Relaxed structures from a DFT study of gaseous Ti(OEt)2; name: diethoxotitanium

They can include metastable forms and fragments. An ion may have rearranged or come apart. Learned potentials proposed many of the starting structures.

The neutral form of Ti(OEt)2 (4 C, 10 H, 2 O and 1 Ti atoms, triplet), relaxed in ωB97X-D3(BJ):
17
pbc="F F F"
Ti 0.406 0.518 -1.079
C 0.121 -3.369 -0.582
C 0.568 -2.602 -1.819
O 0.538 -1.219 -1.607
H 0.149 -4.456 -0.763
H -0.909 -3.091 -0.306
H 0.779 -3.143 0.272
H 1.594 -2.905 -2.1
H -0.086 -2.853 -2.675
C -0.663 2.676 2.027
C -0.14 3.15 0.678
O 0.132 2.075 -0.176
H -0.872 3.531 2.69
H -1.594 2.1 1.9
H 0.078 2.027 2.522
H 0.782 3.744 0.819
H -0.882 3.816 0.199

The cation of Ti(OEt)2 (4 C, 10 H, 2 O and 1 Ti atoms, charge +1, doublet), relaxed in ωB97X-D3(BJ):
17
pbc="F F F"
Ti 0.745 0.886 -1.831
C -0.015 -2.429 -0.125
C 0.499 -2.245 -1.539
O 0.676 -0.852 -1.838
H -0.145 -3.502 0.084
H -0.991 -1.936 0.008
H 0.696 -2.023 0.61
H 1.476 -2.731 -1.686
H -0.203 -2.646 -2.286
C -0.574 1.699 1.639
C -0.14 2.702 0.59
O 0.307 2.033 -0.599
H -0.913 2.23 2.541
H -1.41 1.082 1.274
H 0.26 1.04 1.926
H 0.697 3.326 0.94
H -0.966 3.367 0.292

The anion of Ti(OEt)2 (4 C, 10 H, 2 O and 1 Ti atoms, charge -1, doublet), relaxed in ωB97X-D3(BJ):
17
pbc="F F F"
Ti 0.464 0.202 -0.404
C -0.617 -3.587 -1.306
C 0.499 -2.688 -1.84
O 0.495 -1.445 -1.244
H -0.599 -4.578 -1.795
H -1.599 -3.12 -1.485
H -0.505 -3.725 -0.218
H 1.476 -3.192 -1.676
H 0.384 -2.588 -2.942
C -0.498 3.138 2.205
C 0.497 3.084 1.045
O 0.492 1.86 0.412
H -0.481 4.126 2.701
H -1.519 2.942 1.839
H -0.255 2.363 2.95
H 1.514 3.314 1.434
H 0.252 3.894 0.324
